Relaxed crystal structures

V2PtC (P63/mmc), no spin, relaxed in r2SCAN:
{"group": "P6_3/mmc", "cell": {"a": 2.881, "c": 13.026}, "sites": [["V", "4f", "1/3", "2/3", 0.085], ["Pt", "2d", "1/3", "2/3", 0.75], ["C", "2a", 0, 0, 0]]}

Ta4Au4C3 (R-3m), relaxed in r2SCAN:
{"group": "R-3m", "cell": {"a": 3.139, "c": 55.479}, "sites": [["C", "3a", 0, 0, 0], ["Ta", "6c", 0, 0, 0.3573], ["C", "6c", 0, 0, 0.7138], ["Ta", "6c", 0, 0, 0.0684], ["Au", "6c", 0, 0, 0.441], ["Au", "6c", 0, 0, 0.8138]]}

Ta5Au6C4 (P-3m1), relaxed in r2SCAN:
{"group": "P-3m1", "cell": {"a": 3.148, "c": 25.253}, "sites": [["Ta", "1a", 0, 0, 0], ["C", "2d", "1/3", "2/3", 0.0507], ["Ta", "2d", "2/3", "1/3", 0.1029], ["C", "2c", 0, 0, 0.1546], ["Ta", "2d", "1/3", "2/3", 0.1999], ["Au", "2d", "2/3", "1/3", 0.2861], ["Au", "2c", 0, 0, 0.3726], ["Au", "2d", "1/3", "2/3", 0.4577]]}

Ta4C3As2 (P-3m1), relaxed in r2SCAN:
{"group": "P-3m1", "cell": {"a": 3.203, "c": 13.726}, "sites": [["C", "1a", 0, 0, 0], ["Ta", "2d", "1/3", "2/3", 0.0937], ["C", "2d", "2/3", "1/3", 0.1873], ["Ta", "2c", 0, 0, 0.2731], ["As", "2d", "1/3", "2/3", 0.4132]]}

Ta4C3As2 (P-3m1), relaxed in r2SCAN:
{"group": "P-3m1", "cell": {"a": 3.17, "c": 15.365}, "sites": [["C", "1a", 0, 0, 0], ["Ta", "2d", "1/3", "2/3", 0.0844], ["C", "2d", "2/3", "1/3", 0.1687], ["Ta", "2c", 0, 0, 0.2444], ["As", "2d", "1/3", "2/3", 0.3763]]}

Ta4Ge2C3 (P-3m1), relaxed in r2SCAN:
{"group": "P-3m1", "cell": {"a": 3.156, "c": 13.782}, "sites": [["C", "1a", 0, 0, 0], ["Ta", "2d", "1/3", "2/3", 0.0964], ["C", "2d", "2/3", "1/3", 0.1879], ["Ta", "2c", 0, 0, 0.2736], ["Ge", "2d", "1/3", "2/3", 0.4267]]}

Ta4GeC3 (P63/mmc), relaxed in r2SCAN:
{"group": "P6_3/mmc", "cell": {"a": 3.177, "c": 23.081}, "sites": [["Ta", "4f", "1/3", "2/3", 0.0574], ["Ta", "4e", 0, 0, 0.1621], ["Ge", "2c", "1/3", "2/3", 0.25], ["C", "2a", 0, 0, 0], ["C", "4f", "2/3", "1/3", 0.1116]]}

Ta4SiC3 (P63/mmc), relaxed in r2SCAN:
{"group": "P6_3/mmc", "cell": {"a": 3.181, "c": 22.63}, "sites": [["Ta", "4f", "1/3", "2/3", 0.0584], ["Ta", "4e", 0, 0, 0.1661], ["Si", "2c", "1/3", "2/3", 0.25], ["C", "2a", 0, 0, 0], ["C", "4f", "2/3", "1/3", 0.1134]]}

Ta4GeC3 (P63/mmc), relaxed in PBEsol:
{"group": "P6_3/mmc", "cell": {"a": 3.149, "c": 23.182}, "sites": [["Ta", "4f", "1/3", "2/3", 0.0568], ["Ta", "4e", 0, 0, 0.1611], ["Ge", "2c", "1/3", "2/3", 0.25], ["C", "2a", 0, 0, 0], ["C", "4f", "2/3", "1/3", 0.111]]}

Ta4GeC3 (R-3m), relaxed in r2SCAN:
{"group": "R-3m", "cell": {"a": 3.136, "c": 36.093}, "sites": [["C", "3a", 0, 0, 0], ["Ta", "6c", 0, 0, 0.3702], ["C", "6c", 0, 0, 0.7389], ["Ta", "6c", 0, 0, 0.1046], ["Ge", "3b", 0, 0, 0.5]]}

Ta4GeC3 (R-3m), relaxed in r2SCAN:
{"group": "R-3m", "cell": {"a": 3.182, "c": 68.903}, "sites": [["C", "3a", 0, 0, 0], ["Ta", "6c", 0, 0, 0.3161], ["Ge", "6c", 0, 0, 0.3793], ["Ta", "6c", 0, 0, 0.2581], ["C", "6c", 0, 0, 0.0921], ["Ta", "6c", 0, 0, 0.4437], ["C", "6c", 0, 0, 0.2039], ["Ta", "6c", 0, 0, 0.1486], ["C", "3b", 0, 0, 0.5]]}
